Relaxed crystal structures

PrEuTe2 (R-3m), relaxed in r2SCAN+rVV10:
{"group": "R-3m", "cell": {"a": 4.521, "c": 22.445}, "sites": [["Pr", "3a", 0, 0, 0], ["Eu", "3b", 0, 0, 0.5], ["Te", "6c", 0, 0, 0.2498]]}

Tl2Cr3Te6 (C2/m), relaxed in r2SCAN+rVV10:
{"group": "C2/m", "cell": {"a": 6.927, "b": 12.027, "c": 8.14, "beta": 106.79}, "sites": [["Tl", "4g", 0, 0.1645, 0], ["Cr", "2c", 0, 0, 0.5], ["Cr", "4h", 0, 0.3296, 0.5], ["Te", "4i", 0.2714, 0, 0.3118], ["Te", "8j", 0.2325, 0.1657, 0.6916]]}

Tl2Cr3Te6 (C2/m), relaxed in r2SCAN+rVV10:
{"group": "C2/m", "cell": {"a": 20.552, "b": 3.994, "c": 7.99, "beta": 89.87}, "sites": [["Tl", "4i", 0.3406, 0, 0.003], ["Cr", "2c", 0, 0, 0.5], ["Cr", "4i", 0.3354, 0, 0.4999], ["Te", "4i", 0.1105, 0, 0.3122], ["Te", "4i", 0.4464, 0, 0.3103], ["Te", "4i", 0.7782, 0, 0.3144]]}

Ti5Te8 (C2/m), relaxed in r2SCAN+rVV10:
{"group": "C2/m", "cell": {"a": 12.706, "b": 7.856, "c": 9.179, "beta": 132.88}, "sites": [["Ti", "2a", 0, 0, 0], ["Ti", "4h", 0, 0.285, 0.5], ["Ti", "4i", 0.2558, 0, 0.0216], ["Te", "4i", 0.0344, 0, 0.335], ["Te", "4i", 0.4479, 0, 0.6751], ["Te", "8j", 0.2057, 0.2544, 0.1727]]}

K2V3Te6 (C2/m), relaxed in r2SCAN+rVV10:
{"group": "C2/m", "cell": {"a": 6.829, "b": 11.599, "c": 8.702, "beta": 106.1}, "sites": [["K", "4g", 0, 0.1597, 0], ["V", "2c", 0, 0, 0.5], ["V", "4h", 0, 0.3142, 0.5], ["Te", "4i", 0.2803, 0, 0.3233], ["Te", "8j", 0.2437, 0.161, 0.697]]}
